Relaxed structures from a DFT study of interstitial Sc in ScAl (Pm-3m)

They can include metastable forms and reference structures, such as a clean host or a free molecule. Learned potentials proposed many of the starting structures, and made any amorphous part.

A periodic cell (Al54Sc55), relaxed in r2SCAN:
109
Lattice="10.111 10.111 0 10.111 0 10.111 10.111 -10.111 0" pbc="T T T"
Al 10.116 -6.876 0.015
Al 10.126 -3.355 0.003
Al 6.772 -0.001 0.003
Al 13.466 -0.015 0.003
Al 16.987 -0.006 0.015
Al 3.263 0.067 0.013
Al 10.111 3.339 0.002
Al 10.043 6.848 0.012
Sc 10.201 10.022 0.037
Al 6.737 -3.465 0.081
Al 13.577 3.374 0.081
Al 13.755 6.466 0.29
Sc 15.015 -4.903 1.519
Sc 11.778 -5.052 1.629
Sc 15.164 -1.667 1.63
Sc 8.344 1.768 1.628
Sc 8.456 -5.108 1.7
Sc 5.061 -1.655 1.667
Sc 8.435 -1.69 1.694
Sc 11.735 -1.624 1.725
Sc 5.067 1.659 1.683
Sc 11.801 1.676 1.693
Sc 15.219 1.655 1.7
Sc 18.516 1.706 1.738
Sc 8.453 5.044 1.684
Sc 11.766 5.05 1.667
Sc 11.842 -8.377 1.76
Sc 18.489 -1.731 1.761
Sc 15.33 4.892 1.844
Sc 11.877 8.345 1.763
Al 16.581 -6.469 3.116
Al 13.524 -6.639 3.305
Al 16.751 -3.413 3.306
Al 20.249 -0.026 3.269
Al 13.565 6.657 3.342
Al 6.769 -3.372 3.388
Al 10.129 -3.416 3.354
Al 13.45 -3.339 3.365
Al 3.4 -0.013 3.381
Al 6.739 -0.05 3.389
Al 13.527 -0.017 3.354
Al 16.83 0.002 3.417
Al 9.931 0.18 3.402
Al 13.483 3.342 3.388
Al 10.161 3.372 3.39
Al 20.221 3.393 3.416
Al 10.125 6.711 3.382
Al 16.919 3.303 3.526
Sc 8.008 2.103 4.67
Sc 15.098 -8.352 4.992
Sc 18.463 -4.987 4.993
Sc 18.534 -1.697 5.033
Sc 21.918 -1.695 5.035
Sc 11.739 -1.628 4.994
Sc 21.919 1.688 5.033
Sc 11.822 -5.068 5.062
Sc 15.16 -5.048 5.082
Sc 8.469 -1.752 5.08
Sc 15.178 -1.71 5.062
Sc 11.863 1.642 5.082
Sc 15.129 1.633 5.124
Sc 18.585 1.637 5.088
Sc 15.179 5.043 5.08
Sc 11.817 5.058 5.064
Sc 18.59 5.093 5.123
Sc 15.163 8.405 5.063
Al 9.475 0.636 6.079
Al 6.758 0.141 6.553
Al 9.97 3.353 6.554
Al 13.467 -3.356 6.689
Al 20.206 -3.374 6.708
Al 20.221 0.002 6.749
Al 23.597 0.017 6.708
Al 13.514 3.396 6.747
Al 16.849 3.374 6.731
Al 16.827 6.709 6.746
Al 16.813 -6.702 6.793
Al 16.86 -3.38 6.755
Al 23.571 -3.349 6.772
Al 16.863 -0.045 6.756
Al 20.267 3.358 6.757
Al 23.603 3.362 6.756
Al 10.303 -3.357 6.876
Al 13.468 -0.191 6.876
Al 10.8 -0.687 7.416
Sc 11.783 1.746 8.321
Sc 18.477 8.44 8.319
Sc 18.525 -8.415 8.417
Sc 18.572 -5.066 8.437
Sc 21.843 -5.099 8.394
Sc 15.141 -5.03 8.406
Sc 18.533 -1.716 8.445
Sc 21.865 -1.642 8.392
Sc 25.322 -1.621 8.394
Sc 15.174 1.648 8.426
Sc 18.508 1.714 8.418
Sc 21.939 1.689 8.445
Sc 25.289 1.65 8.437
Sc 18.574 5.048 8.425
Sc 15.131 5.093 8.414
Sc 15.241 -1.746 8.512
Sc 21.968 4.981 8.512
Sc 12.241 -2.13 8.844
Al 23.486 -3.263 10.015
Al 16.855 -6.744 10.074
Al 20.176 0.045 10.107
Al 13.478 3.34 10.063
Al 16.77 3.453 10.105
Al 16.884 6.746 10.064

A periodic cell (Al54Sc55), relaxed in r2SCAN:
109
Lattice="10.111 10.111 0 10.111 0 10.111 10.111 -10.111 0" pbc="T T T"
Al 10.167 -6.81 0.014
Al 10.131 -3.386 0.019
Al 16.92 -0.056 0.014
Al 6.727 0.018 0.019
Al 10.112 -0.001 0.026
Al 13.497 -0.02 0.019
Al 3.304 0.053 0.013
Al 10.093 3.384 0.019
Al 10.057 6.807 0.014
Al 6.61 -3.504 0.152
Al 13.615 3.501 0.152
Al 16.599 3.623 0.217
Al 13.736 6.486 0.217
Sc 15.167 -5.057 1.508
Sc 8.397 -1.717 1.642
Sc 11.827 1.714 1.642
Sc 11.828 -8.397 1.724
Sc 8.437 -5.098 1.71
Sc 11.795 -5.054 1.671
Sc 5.015 -1.676 1.71
Sc 11.823 -1.712 1.669
Sc 15.164 -1.685 1.671
Sc 18.507 -1.717 1.724
Sc 5.059 1.682 1.671
Sc 8.401 1.71 1.67
Sc 15.209 1.673 1.71
Sc 18.497 1.724 1.73
Sc 8.429 5.051 1.671
Sc 11.787 5.096 1.71
Sc 11.837 8.384 1.73
Sc 15.168 5.054 2.072
Al 16.729 -6.618 3.241
Al 13.606 -3.495 3.241
Al 13.534 -6.69 3.319
Al 10.046 -3.378 3.336
Al 16.801 -3.423 3.319
Al 6.735 -0.067 3.336
Al 10.112 -0.001 3.274
Al 20.223 -0.001 3.272
Al 13.489 0.064 3.336
Al 10.178 3.375 3.336
Al 16.845 0.006 3.389
Al 20.216 3.377 3.389
Al 10.119 6.732 3.388
Al 13.49 10.102 3.389
Al 6.844 -3.269 3.502
Al 13.38 3.267 3.502
Al 16.893 3.329 3.514
Al 13.442 6.78 3.514
Sc 11.989 -1.878 4.788
Sc 8.235 1.876 4.787
Sc 15.137 -8.399 5.011
Sc 11.825 -5.087 5.011
Sc 15.167 -5.057 5.045
Sc 18.51 -5.027 5.011
Sc 15.197 -1.715 5.011
Sc 18.539 -1.685 5.034
Sc 21.907 1.683 5.034
Sc 21.858 -1.636 5.078
Sc 15.139 1.631 5.11
Sc 18.588 1.633 5.078
Sc 11.744 5.026 5.11
Sc 15.168 5.054 5.126
Sc 18.591 5.083 5.11
Sc 15.196 8.478 5.11
Sc 8.613 -1.501 5.155
Sc 11.612 1.498 5.155
Al 13.481 -6.743 6.699
Al 16.829 -6.718 6.701
Al 13.506 -3.395 6.702
Al 16.854 -3.37 6.699
Al 23.552 -3.331 6.73
Al 13.441 3.328 6.703
Al 16.894 3.328 6.73
Al 16.894 6.78 6.703
Al 16.855 -9.91 6.774
Al 20.021 -6.745 6.774
Al 10.314 -3.369 6.774
Al 20.181 -3.357 6.752
Al 13.48 -0.204 6.774
Al 16.868 -0.043 6.752
Al 20.223 -0.001 6.798
Al 23.578 0.041 6.752
Al 20.265 3.354 6.752
Al 10.921 -0.811 6.952
Al 9.302 0.808 6.951
Sc 15.168 -5.057 8.338
Sc 11.77 1.656 8.32
Sc 18.565 8.452 8.32
Sc 21.869 -5.075 8.395
Sc 21.893 -1.671 8.435
Sc 25.297 -1.647 8.395
Sc 15.149 1.645 8.395
Sc 18.553 1.669 8.435
Sc 15.168 5.054 8.366
Sc 18.577 5.073 8.395
Sc 18.476 -4.983 8.494
Sc 15.241 -1.749 8.494
Sc 18.499 -1.725 8.483
Sc 21.946 1.722 8.483
Sc 25.205 1.746 8.494
Sc 21.971 4.981 8.494
Sc 18.152 -8.041 8.794
Sc 12.183 -2.072 8.794
Sc 10.112 -0.001 9.943
Al 23.586 -3.365 10.046
Al 13.451 3.338 10.038
Al 16.86 3.362 10.046
Al 16.884 6.771 10.039

A periodic cell (Al54Sc55), relaxed in r2SCAN:
109
Lattice="10.111 10.111 0 10.111 0 10.111 10.111 -10.111 0" pbc="T T T"
Al 10.106 -6.878 0.019
Al 10.096 -3.357 0.006
Sc 20.132 -0.092 0.041
Al 3.235 -0.007 0.019
Al 6.756 -0.017 0.007
Al 10.156 0.044 0
Al 13.451 -0.002 0.007
Al 16.959 0.066 0.016
Al 10.11 3.338 0.007
Al 10.178 6.846 0.016
Al 13.485 -3.467 0.085
Al 6.645 3.373 0.085
Al 16.578 -3.646 0.294
Sc 15.319 5.205 1.522
Sc 8.444 -5.054 1.633
Sc 5.059 -1.669 1.633
Sc 11.879 1.766 1.632
Sc 11.817 -8.406 1.742
Sc 11.766 -5.109 1.704
Sc 11.787 -1.692 1.697
Sc 15.162 -1.657 1.67
Sc 8.486 -1.626 1.729
Sc 5.003 1.653 1.704
Sc 8.421 1.675 1.697
Sc 15.155 1.657 1.687
Sc 8.455 5.049 1.671
Sc 11.77 5.042 1.687
Sc 15.003 -5.22 1.848
Sc 18.455 -1.768 1.766
Sc 18.491 1.732 1.765
Sc 11.845 8.378 1.764
Al 13.753 3.64 3.12
Al 16.768 -3.455 3.346
Al 20.196 -0.028 3.272
Al 16.809 3.47 3.31
Al 13.583 6.696 3.309
Al 10.094 -3.417 3.358
Al 13.453 -3.373 3.392
Al 6.771 -3.341 3.369
Al 13.483 -0.052 3.393
Al 6.695 -0.019 3.357
Al 16.822 -0.016 3.386
Al 23.615 0 3.42
Al 10.291 0.178 3.405
Al 6.739 3.341 3.392
Al 10.061 3.37 3.393
Al 20.223 3.391 3.421
Al 10.097 6.71 3.385
Al 13.414 -6.809 3.53
Sc 12.214 2.101 4.673
Sc 18.527 -1.697 5.039
Sc 21.91 -1.699 5.037
Sc 8.483 -1.63 4.998
Sc 18.525 1.686 5.037
Sc 15.235 1.757 4.996
Sc 11.87 5.123 4.996
Sc 15.204 -8.48 5.127
Sc 15.155 -5.069 5.084
Sc 18.516 -5.054 5.067
Sc 11.743 -5.02 5.127
Sc 11.753 -1.753 5.086
Sc 15.17 -1.707 5.067
Sc 8.359 1.641 5.085
Sc 21.86 1.636 5.092
Sc 18.512 5.042 5.066
Sc 15.173 5.061 5.086
Sc 15.154 8.399 5.066
Al 10.747 0.635 6.083
Al 13.464 0.139 6.558
Al 10.252 3.351 6.557
Al 13.484 -6.739 6.735
Al 20.239 -3.376 6.712
Al 16.848 0.015 6.712
Al 16.866 6.753 6.693
Al 16.82 -6.718 6.75
Al 13.506 -3.404 6.75
Al 16.873 -3.35 6.776
Al 23.584 -3.382 6.76
Al 20.224 0 6.753
Al 23.58 -0.046 6.761
Al 13.52 3.407 6.796
Al 16.842 3.36 6.759
Al 20.177 3.357 6.761
Al 20.031 6.752 6.88
Al 16.865 9.918 6.879
Al 9.424 -0.691 7.42
Sc 18.552 -8.368 8.323
Sc 11.857 -1.673 8.325
Sc 18.601 -5.102 8.398
Sc 21.872 -5.068 8.441
Sc 15.203 -5.021 8.417
Sc 21.911 -1.718 8.449
Sc 15.122 -1.623 8.398
Sc 18.58 -1.644 8.396
Sc 15.156 1.649 8.441
Sc 25.27 1.646 8.43
Sc 11.808 1.695 8.421
Sc 18.506 1.688 8.449
Sc 21.936 1.713 8.422
Sc 21.87 5.046 8.43
Sc 15.192 5.079 8.409
Sc 25.203 -1.748 8.516
Sc 18.476 4.979 8.516
Sc 18.092 7.98 8.847
Al 16.958 -3.266 10.018
Al 16.856 -6.774 10.067
Al 13.45 -3.368 10.068
Al 13.479 3.366 10.078
Al 23.675 3.451 10.109

A periodic cell (Al54Sc55), relaxed in r2SCAN:
109
Lattice="10.111 10.111 0 10.111 0 10.111 10.111 -10.111 0" pbc="T T T"
Al 6.921 -6.773 -0.001
Al 17.661 0.823 0.001
Sc 11.777 -5.031 1.596
Sc 15.296 1.522 1.608
Sc 11.834 1.649 1.623
Sc 8.387 5.091 1.615
Sc 11.763 5.084 1.586
Sc 15.137 -5.098 1.739
Sc 8.472 -5.017 1.72
Sc 8.424 -1.698 1.745
Sc 11.762 -1.743 1.736
Sc 5.089 -1.636 1.673
Sc 18.271 -1.515 1.67
Sc 8.395 1.64 1.68
Sc 5.019 1.708 1.718
Sc 15.254 5.003 1.659
Sc 11.879 8.354 1.665
Sc 11.86 -8.346 1.756
Sc 14.923 -1.931 2.067
Sc 18.783 1.962 2.073
Al 10.086 3.346 3.238
Al 20.095 -3.27 3.254
Al 20.288 -0.102 3.262
Al 13.536 3.312 3.254
Al 13.569 6.711 3.276
Al 16.927 -3.414 3.447
Al 6.716 0.028 3.425
Al 10.162 0.007 3.352
Al 23.573 -0.012 3.381
Al 13.438 0.072 3.433
Al 6.775 3.37 3.37
Al 16.79 3.365 3.445
Al 16.847 6.722 3.399
Al 13.354 -6.599 3.461
Al 10.319 -6.52 3.521
Al 13.29 -3.575 3.528
Al 10.188 -3.456 3.464
Al 16.811 0.063 3.502
Sc 11.774 5.079 4.742
Sc 15.102 -8.369 4.995
Sc 18.557 -5.099 5.042
Sc 8.459 -1.659 5.026
Sc 21.93 -1.707 5.02
Sc 8.5 1.694 5.024
Sc 15.135 8.394 5.024
Sc 15.165 -5.049 5.055
Sc 11.82 -1.708 5.088
Sc 15.136 -1.716 5.083
Sc 18.57 -1.659 5.082
Sc 11.747 1.7 5.051
Sc 15.102 1.742 5.112
Sc 18.612 1.695 5.085
Sc 21.859 1.7 5.057
Sc 18.557 5.013 5.065
Sc 15.165 5.062 5.052
Sc 11.775 -5.031 5.365
Al 20.299 -3.457 6.643
Al 6.697 0.061 6.605
Al 13.354 3.512 6.646
Al 10.317 3.591 6.588
Al 13.288 6.534 6.578
Al 16.79 -6.745 6.662
Al 16.847 -3.39 6.708
Al 13.463 -0.012 6.726
Al 16.827 0.028 6.682
Al 23.55 0.071 6.675
Al 16.886 3.371 6.737
Al 16.927 6.697 6.661
Al 13.571 -3.399 6.832
Al 10.178 -0.102 6.845
Al 20.273 0.007 6.756
Al 20.198 3.348 6.869
Al 23.648 3.312 6.854
Al 20.095 6.841 6.854
Sc 18.781 -8.15 8.036
Sc 25.031 -1.934 8.039
Sc 15.255 -5.108 8.449
Sc 18.582 -5.017 8.389
Sc 11.878 -1.757 8.443
Sc 18.535 -1.699 8.363
Sc 21.872 -1.744 8.371
Sc 15.2 -1.636 8.435
Sc 18.506 1.64 8.427
Sc 15.13 1.708 8.389
Sc 11.86 1.765 8.351
Sc 15.136 5.013 8.368
Sc 18.272 8.597 8.438
Sc 21.888 -5.032 8.512
Sc 25.408 1.523 8.5
Sc 21.945 1.649 8.484
Sc 18.498 5.091 8.492
Sc 21.875 5.084 8.521
Sc 20.281 -10.029 10.109
Al 20.211 -6.847 10.109
Al 23.608 -6.719 10.11
Al 13.618 -3.406 10.109
Al 23.642 -3.35 10.109
Al 16.883 -3.349 10.11
Al 20.18 -3.321 10.109
Al 26.743 -3.332 10.108
Al 26.113 -0.785 10.106
Al 23.602 -0.219 10.108
Al 20.206 -0.065 10.109
Al 16.851 0.01 10.109
Al 13.387 0.052 10.109
Al 16.814 3.342 10.109
Al 20.168 3.314 10.109
Al 23.679 3.333 10.109
Al 20.075 6.994 10.109

A periodic cell (Al54Sc55), relaxed in r2SCAN:
109
Lattice="10.111 10.111 0 10.111 0 10.111 10.111 -10.111 0" pbc="T T T"
Al 10.056 -6.895 0.01
Al 6.726 -6.693 0.027
Al 6.803 3.316 0.042
Al 10.088 3.354 0.027
Al 10.023 -0.113 0.109
Al 17.061 -0.138 0.134
Al 9.972 -3.167 0.202
Al 16.993 -3.188 0.204
Sc 8.43 -5.036 1.645
Sc 11.76 1.642 1.646
Sc 15.222 1.636 1.631
Sc 5.01 1.726 1.647
Sc 11.884 -8.333 1.667
Sc 11.753 -5.024 1.721
Sc 15.207 -5.025 1.731
Sc 4.974 -1.705 1.7
Sc 8.124 -1.707 1.702
Sc 11.882 -1.695 1.691
Sc 15.105 -1.678 1.674
Sc 8.405 1.653 1.726
Sc 11.833 5.013 1.675
Sc 15.096 5.014 1.722
Sc 8.47 5.088 1.655
Sc 11.937 8.37 1.738
Sc 18.811 -1.787 1.783
Sc 18.502 1.723 1.754
Al 9.972 -0.206 3.162
Al 16.993 -0.208 3.184
Al 10.041 -3.288 3.284
Al 16.898 -3.31 3.305
Al 20.346 0.043 3.26
Al 6.758 3.365 3.34
Al 10.075 3.436 3.344
Al 13.507 -10.042 3.425
Al 10.11 -6.736 3.357
Al 13.49 -6.701 3.409
Al 13.489 -3.391 3.387
Al 6.606 0.018 3.41
Al 13.495 0.016 3.392
Al 13.475 3.176 3.401
Al 16.889 3.475 3.352
Al 10.277 6.607 3.5
Al 13.46 6.601 3.506
Al 16.738 6.632 3.475
Sc 11.426 1.407 4.806
Sc 15.552 1.44 4.791
Sc 15.21 -5.053 5.049
Sc 11.761 -5.048 5.043
Sc 18.5 -5.037 5.032
Sc 11.753 -1.725 5.02
Sc 15.207 -1.735 5.021
Sc 18.581 -1.66 5.019
Sc 8.43 -1.65 5.032
Sc 8.401 1.643 5.019
Sc 18.587 1.639 5.013
Sc 18.584 5.071 5.035
Sc 15.168 -8.373 5.095
Sc 21.944 -1.679 5.094
Sc 21.892 1.697 5.084
Sc 15.096 8.384 5.092
Sc 15.1 4.865 5.241
Sc 11.861 4.849 5.258
Al 13.49 2.552 5.924
Al 13.508 0.037 6.527
Al 16.889 6.755 6.631
Al 16.902 -6.74 6.735
Al 10.111 -3.362 6.731
Al 13.49 -3.414 6.696
Al 16.869 -3.344 6.742
Al 20.186 -3.348 6.671
Al 6.726 -0.031 6.689
Al 16.964 3.364 6.743
Al 20.175 3.361 6.747
Al 20.106 -6.757 6.753
Al 16.914 -0.047 6.791
Al 20.199 -0.032 6.753
Al 23.604 0.034 6.782
Al 23.578 3.348 6.759
Al 23.586 -3.406 6.931
Al 10.056 -0.015 6.891
Al 13.49 4.183 7.555
Sc 11.892 1.864 8.243
Sc 11.884 -1.672 8.329
Sc 15.115 1.846 8.26
Sc 18.442 -8.448 8.444
Sc 15.168 -5.099 8.368
Sc 15.121 -1.652 8.38
Sc 21.855 1.658 8.448
Sc 21.892 5.023 8.41
Sc 18.502 8.352 8.383
Sc 18.512 -5.023 8.464
Sc 18.515 -1.731 8.454
Sc 21.871 -1.65 8.465
Sc 25.333 -1.635 8.47
Sc 18.561 1.65 8.457
Sc 25.347 1.645 8.461
Sc 18.586 5.094 8.468
Sc 21.537 -4.81 8.699
Sc 15.552 5.316 8.666
Al 13.507 -3.429 10.038
Al 13.402 0.072 10.035
Al 16.743 0.063 10.043
Al 23.619 -6.531 10.069
Al 16.717 -3.415 10.088
Al 23.606 -3.396 10.091
Sc 10.176 0.028 10.077
Al 23.589 0.014 10.093
Al 23.605 3.324 10.073
Al 20.346 6.848 10.064

A periodic cell (Al54Sc55), relaxed in r2SCAN:
109
Lattice="10.111 10.111 0 10.111 0 10.111 10.111 -10.111 0" pbc="T T T"
Al 10.147 -3.464 0.035
Al 10.112 0.088 -0.001
Al 3.344 0.242 0.025
Al 3.343 3.126 0.025
Al 10.111 3.28 -0.001
Al 10.147 6.833 0.035
Al 13.396 -3.426 0.085
Al 16.853 -3.41 0.084
Al 6.742 -3.333 0.085
Al 13.396 6.795 0.085
Sc 11.02 -8.427 0.904
Sc 15.154 -5.121 1.645
Sc 5.042 -1.622 1.646
Sc 15.209 1.684 1.602
Sc 18.355 1.684 1.554
Sc 11.796 -5.303 1.683
Sc 8.439 -5.121 1.722
Sc 8.467 -1.677 1.681
Sc 11.796 -1.652 1.684
Sc 15.125 -1.677 1.688
Sc 18.55 -1.622 1.723
Sc 11.796 1.684 1.684
Sc 8.467 5.046 1.68
Sc 11.796 5.02 1.684
Sc 15.125 5.045 1.688
Sc 11.796 8.671 1.684
Sc 5.237 1.685 1.814
Sc 8.383 1.684 1.766
Sc 12.573 -8.427 2.464
Al 13.445 -3.465 3.333
Al 6.739 -3.41 3.283
Al 10.197 -3.426 3.283
Al 16.85 -3.333 3.284
Al 20.25 0.242 3.342
Al 20.249 3.126 3.342
Al 10.197 6.795 3.283
Al 13.445 6.832 3.333
Al 10.082 0.005 3.398
Al 16.821 0.017 3.376
Al 13.481 0.089 3.369
Al 13.48 3.28 3.369
Al 10.082 3.364 3.398
Al 16.822 3.351 3.376
Al 16.848 -6.599 3.499
Al 6.736 -0.144 3.5
Al 13.801 -6.483 3.69
Al 13.802 9.852 3.691
Sc 11.757 -5.12 5.042
Sc 18.563 -4.905 5.028
Sc 8.452 -1.838 5.028
Sc 11.8 -1.678 5.013
Sc 15.106 -1.661 4.993
Sc 18.6 -1.645 4.991
Sc 21.868 -1.622 5.042
Sc 11.799 5.046 5.013
Sc 15.106 5.029 4.993
Sc 18.601 5.013 4.99
Sc 15.232 -8.426 5.12
Sc 8.395 1.684 5.086
Sc 11.715 1.684 5.097
Sc 15.196 1.684 5.083
Sc 18.483 1.684 5.11
Sc 15.306 -4.814 5.193
Sc 22.036 1.684 5.239
Sc 15.306 8.181 5.193
Al 13.611 -6.598 6.736
Al 16.852 -6.641 6.74
Al 20.091 -6.598 6.744
Al 10.196 -3.41 6.742
Al 23.507 -3.41 6.737
Al 13.397 -3.333 6.737
Al 20.307 -3.333 6.742
Al 16.852 -3.087 6.739
Al 9.981 -0.145 6.743
Al 16.851 -0.117 6.739
Al 23.723 -0.145 6.735
Al 13.489 0.016 6.708
Al 13.489 3.353 6.708
Al 16.852 3.485 6.739
Al 16.852 6.455 6.739
Al 16.851 10.01 6.739
Al 20.215 0.015 6.771
Al 20.215 3.353 6.771
Sc 11.667 1.684 8.24
Sc 18.398 -4.813 8.286
Sc 18.397 8.182 8.286
Sc 18.471 -8.428 8.358
Sc 21.946 -5.12 8.438
Sc 11.836 -1.622 8.437
Sc 15.222 1.684 8.369
Sc 18.508 1.684 8.396
Sc 21.989 1.684 8.382
Sc 25.309 1.684 8.393
Sc 15.141 -4.905 8.451
Sc 25.252 -1.838 8.45
Sc 18.596 -1.661 8.486
Sc 21.904 -1.677 8.466
Sc 15.103 -1.645 8.488
Sc 15.103 5.013 8.488
Sc 18.597 5.029 8.486
Sc 21.904 5.046 8.466
Al 19.901 -6.483 9.788
Al 19.902 9.851 9.789
Al 16.856 -6.599 9.979
Al 26.966 -0.144 9.98
Al 16.882 0.017 10.103
Al 23.622 0.004 10.081
Al 16.882 3.351 10.103
Al 23.622 3.364 10.08

A periodic cell (Al54Sc55), relaxed in r2SCAN:
109
Lattice="10.111 10.111 0 10.111 0 10.111 10.111 -10.111 0" pbc="T T T"
Al 0.243 0.026 0.041
Al 3.127 0.026 0.041
Al 10.2 3.369 0.016
Al 13.392 3.369 0.015
Al 10.13 6.708 0.007
Al 13.463 6.707 0.006
Al 6.836 -6.777 0.051
Al 6.704 -3.374 0.099
Al 16.891 -3.374 0.1
Al 6.686 0.084 0.1
Al 16.907 0.084 0.1
Al 6.649 3.334 0.051
Sc 11.797 -7.649 0.921
Sc 11.796 -4.874 1.57
Sc 11.797 -1.73 1.617
Sc 8.49 -5.069 1.74
Sc 15.102 -5.07 1.739
Sc 4.991 -1.674 1.659
Sc 18.602 -1.673 1.66
Sc 8.435 -1.645 1.703
Sc 15.157 -1.646 1.702
Sc 4.81 1.685 1.698
Sc 8.46 1.683 1.7
Sc 11.797 1.684 1.699
Sc 15.133 1.685 1.699
Sc 18.783 1.683 1.7
Sc 8.436 5.014 1.697
Sc 15.158 5.013 1.696
Sc 11.796 5.097 1.782
Sc 11.797 8.241 1.829
Sc 11.796 -9.205 2.477
Al 6.778 -3.369 3.3
Al 16.813 -3.369 3.3
Al 6.646 0.034 3.348
Al 16.944 0.034 3.348
Al 6.686 3.284 3.299
Al 16.907 3.283 3.3
Al 10.353 -6.769 3.358
Al 13.24 -6.769 3.358
Al 10.13 -3.34 3.393
Al 13.463 -3.341 3.393
Al 10.201 -0.001 3.383
Al 13.393 -0.001 3.383
Al 10.116 3.398 3.414
Al 13.477 3.398 3.414
Al 20.079 -3.365 3.516
Al 13.626 6.743 3.514
Al 19.965 -0.323 3.706
Al 13.742 9.791 3.704
Sc 15.125 -5.12 5.007
Sc 18.385 -5.082 5.043
Sc 8.451 -1.625 5.009
Sc 15.14 -1.626 5.01
Sc 8.434 1.679 5.028
Sc 15.158 1.681 5.029
Sc 15.319 5.028 5.044
Sc 18.578 4.992 5.006
Sc 15.104 -8.389 5.058
Sc 11.796 -5.003 5.125
Sc 21.911 -1.752 5.136
Sc 11.797 -1.714 5.1
Sc 18.601 1.721 5.057
Sc 11.797 1.765 5.112
Sc 11.796 5.086 5.1
Sc 18.293 -1.824 5.208
Sc 15.408 8.286 5.21
Sc 21.908 1.555 5.253
Al 10.128 -0.008 6.724
Al 13.465 -0.007 6.726
Al 16.89 -10.028 6.754
Al 16.815 -6.827 6.756
Al 20.079 -6.614 6.757
Al 13.596 -3.372 6.756
Al 16.568 -3.371 6.755
Al 20.122 -3.369 6.752
Al 20.08 -0.132 6.75
Al 23.736 -0.13 6.752
Al 16.812 0.084 6.755
Al 16.892 3.283 6.756
Al 20.238 3.375 6.785
Al 23.576 3.376 6.786
Al 13.623 3.5 6.759
Al 13.581 6.737 6.757
Al 17.136 6.74 6.755
Al 20.107 6.74 6.754
Sc 18.296 -4.917 8.3
Sc 11.796 1.814 8.257
Sc 15.411 5.191 8.301
Sc 21.904 -4.991 8.374
Sc 11.796 -1.741 8.385
Sc 21.908 -1.718 8.409
Sc 21.907 1.603 8.398
Sc 21.907 5.082 8.411
Sc 18.601 -8.466 8.453
Sc 15.142 -5.118 8.501
Sc 18.386 -1.66 8.466
Sc 25.429 -1.661 8.466
Sc 15.125 -1.624 8.504
Sc 15.103 1.647 8.453
Sc 18.546 1.687 8.482
Sc 25.27 1.688 8.482
Sc 18.563 4.994 8.501
Sc 18.579 8.488 8.504
Al 19.962 -6.422 9.807
Al 13.739 3.692 9.804
Al 20.078 -3.376 9.996
Al 23.736 -3.378 9.994
Al 20.228 -0.031 10.097
Al 23.587 -0.03 10.096
